Relaxed crystal structures

Sr7W4O19 (C2/m), relaxed in r2SCANh:
{"group": "C2/m", "cell": {"a": 13.7, "b": 5.587, "c": 10.419, "beta": 98.15}, "sites": [["Sr", "2a", 0, 0, 0], ["Sr", "4i", 0.0829, 0, 0.6614], ["Sr", "4i", 0.2926, 0, 0.9125], ["Sr", "4i", 0.3604, 0, 0.5474], ["W", "4i", 0.1747, 0, 0.2824], ["W", "4i", 0.4638, 0, 0.1808], ["O", "2b", 0, 0.5, 0], ["O", "4i", 0.1007, 0, 0.4274], ["O", "4i", 0.1947, 0, 0.1119], ["O", "4i", 0.4536, 0, 0.3556], ["O", "8j", 0.0713, 0.26, 0.2149], ["O", "8j", 0.1216, 0.2553, 0.8705], ["O", "8j", 0.2428, 0.2586, 0.6542]]}

Ba7Mo4O19 (C2/m), relaxed in r2SCANh:
{"group": "C2/m", "cell": {"a": 14.264, "b": 5.779, "c": 10.837, "beta": 98.66}, "sites": [["Ba", "2a", 0, 0, 0], ["Ba", "4i", 0.0781, 0, 0.6675], ["Ba", "4i", 0.299, 0, 0.9103], ["Ba", "4i", 0.3614, 0, 0.5502], ["Mo", "4i", 0.1758, 0, 0.2815], ["Mo", "4i", 0.4663, 0, 0.1796], ["O", "2b", 0, 0.5, 0], ["O", "4i", 0.1081, 0, 0.422], ["O", "4i", 0.1882, 0, 0.1179], ["O", "4i", 0.4525, 0, 0.3461], ["O", "8j", 0.0688, 0.2637, 0.2173], ["O", "8j", 0.1172, 0.2676, 0.8714], ["O", "8j", 0.2466, 0.265, 0.6635]]}

Sr7Mo4O19 (C2/m), relaxed in r2SCANh:
{"group": "C2/m", "cell": {"a": 13.656, "b": 5.581, "c": 10.382, "beta": 98.09}, "sites": [["Sr", "2a", 0, 0, 0], ["Sr", "4i", 0.08, 0, 0.6634], ["Sr", "4i", 0.2973, 0, 0.9112], ["Sr", "4i", 0.3623, 0, 0.5512], ["Mo", "4i", 0.177, 0, 0.2841], ["Mo", "4i", 0.4622, 0, 0.1814], ["O", "2b", 0, 0.5, 0], ["O", "4i", 0.102, 0, 0.4285], ["O", "4i", 0.1933, 0, 0.1138], ["O", "4i", 0.4515, 0, 0.356], ["O", "8j", 0.0698, 0.2609, 0.2165], ["O", "8j", 0.1227, 0.2568, 0.8714], ["O", "8j", 0.2424, 0.2577, 0.6547]]}

Ca7W4O19 (C2/m), relaxed in r2SCANh:
{"group": "C2/m", "cell": {"a": 13.245, "b": 5.462, "c": 10.054, "beta": 97.17}, "sites": [["Ca", "2a", 0, 0, 0], ["Ca", "4i", 0.0883, 0, 0.6535], ["Ca", "4i", 0.2911, 0, 0.9151], ["Ca", "4i", 0.3592, 0, 0.5463], ["W", "4i", 0.1778, 0, 0.2838], ["W", "4i", 0.4646, 0, 0.1846], ["O", "2b", 0, 0.5, 0], ["O", "4i", 0.0925, 0, 0.4255], ["O", "4i", 0.205, 0, 0.1082], ["O", "4i", 0.458, 0, 0.3658], ["O", "8j", 0.0794, 0.2644, 0.2095], ["O", "8j", 0.1197, 0.2433, 0.8644], ["O", "8j", 0.2378, 0.256, 0.6425]]}

Ba7W4O19 (C2/m), relaxed in r2SCANh:
{"group": "C2/m", "cell": {"a": 14.301, "b": 5.77, "c": 10.871, "beta": 98.77}, "sites": [["Ba", "2a", 0, 0, 0], ["Ba", "4i", 0.0807, 0, 0.6655], ["Ba", "4i", 0.2944, 0, 0.9112], ["Ba", "4i", 0.3595, 0, 0.5466], ["W", "4i", 0.1729, 0, 0.2794], ["W", "4i", 0.4677, 0, 0.1787], ["O", "2b", 0, 0.5, 0], ["O", "4i", 0.1068, 0, 0.4217], ["O", "4i", 0.1896, 0, 0.1156], ["O", "4i", 0.4547, 0, 0.3454], ["O", "8j", 0.07, 0.2614, 0.2159], ["O", "8j", 0.1164, 0.2662, 0.871], ["O", "8j", 0.2474, 0.2654, 0.6634]]}

Ba2WO5 (Pnma), relaxed in r2SCANh:
{"group": "Pnma", "cell": {"a": 7.408, "b": 5.725, "c": 11.512}, "sites": [["Ba", "4c", 0.1776, 0.25, 0.4156], ["Ba", "4c", 0.4781, 0.25, 0.7144], ["W", "4c", 0.178, 0.25, 0.0657], ["O", "4a", 0, 0, 0], ["O", "8d", 0.3227, 0.0107, 0.1141], ["O", "4c", 0.0268, 0.25, 0.1943], ["O", "4c", 0.2745, 0.25, 0.9094]]}
